Computed properties of LiMn3C (Pm-3m)

This crystal was derived from MgFe3C (Pm-3m; itself a constructed crystal) by replacing Mg by Li, then replacing Fe by Mn.

We optimised the atoms and lattice with plane-wave PBEsol in VASP, keeping the symmetry. For comparison we relaxed it with the machine-learned potential SevenNet-l3i5 and MS-PBEl (VASP).

Computing times, on virtual CPUs of a shared Intel Xeon server
Method | k-points | One run
PBEsol (VASP) | 10×10×10 | not given
MS-PBEl (VASP) | 10×10×10 | not given
RPA@PBEsol (VASP) | n/a | not given
SevenNet-l3i5 | n/a | under 1 s on 1 CPU
PBEsol+DMFT (w2dynamics) | 18×18×18 | 6.5 min on 8 CPUs
One run is the wall time to compute the 5-atom cell from scratch, at fixed geometry with those k-points, plus any analysis of its bands, orbitals and charges, which differs between methods. The RPA's time for a cell covers about twenty starts of its program, on the primitive cell and several k-meshes, which count as one run. DMFT's k-points and times are for primitive cells, which can have fewer atoms, and one run covers its bands and all the iterations of its loop.

The formation energy's elemental references include diamond-cubic C and antiferromagnetic fcc Mn. MS-PBEl is a meta-GGA “made simple”, meant for molecules on metals. The density of states is a broadened average over interpolated bands, and can be 20% or more from the value at the Fermi level itself. Bulk LiMn3C was computed with parallel spins. At its relaxed geometry under PBEsol, the lower of two antiparallel starts ends within 15 meV per magnetic atom, so the true order is left open.

Property | Method and value
Formation energy (eV/atom) | PBEsol gives 0.135, SevenNet-l3i5 gives −0.046
Spin moment per atom (μB) | PBEsol gives 1.20, MS-PBEl gives 1.63
Volume per atom (Å³) | PBEsol gives 10.93, SevenNet-l3i5 gives 11.95
Bulk modulus (GPa) | PBEsol gives 161, SevenNet-l3i5 gives 183
Density of states at E_F (states/eV per atom) | PBEsol gives 0.74, MS-PBEl gives 0.40
Shear modulus (GPa) | PBEsol gives 69, SevenNet-l3i5 gives 60

It has no band gap in PBEsol, and the states at the Fermi level are mainly Mn d. The hybrid HSE06 in the program VASP has no result, as it failed a test of convergence. Dynamical mean-field theory (PBEsol+DMFT in w2dynamics; U = 6 eV and J = 0.76 eV on Mn d) describes the paramagnet at 600 K. Such results depend on U and J. The paramagnet is a bad metal, in which d electrons of Mn scatter too strongly to form quasiparticles, so it has no mass enhancement. It has unscreened d moments of up to 2.1 μB.

At 0 K, PBEsol finds no imaginary vibration at the zone centre. In PBEsol it is unstable against its elements. The RPA's numerical error is about 5 meV per atom in a crystal with a clear gap and 15 in one without (40 in a magnetic metal), or at times three times that, so it doesn't resolve smaller differences. Its formation energies count from magnetic elements whose own energies can be 0.1 to 0.2 eV per atom off. In RPA@PBEsol (VASP), at the PBEsol geometry and so with some strain energy, this crystal's formation energy from the elements is 0.133 eV/atom.

The crystal is cubic (Pm-3m). Its primitive cell in extended XYZ format, in Å:
5
Lattice="3.7949 0 0 0 3.7949 0 0 0 3.7949" pbc="T T T"
C 1.897 1.897 1.897
Li 0 0 0
Mn 0 1.897 1.897
Mn 1.897 0 1.897
Mn 1.897 1.897 0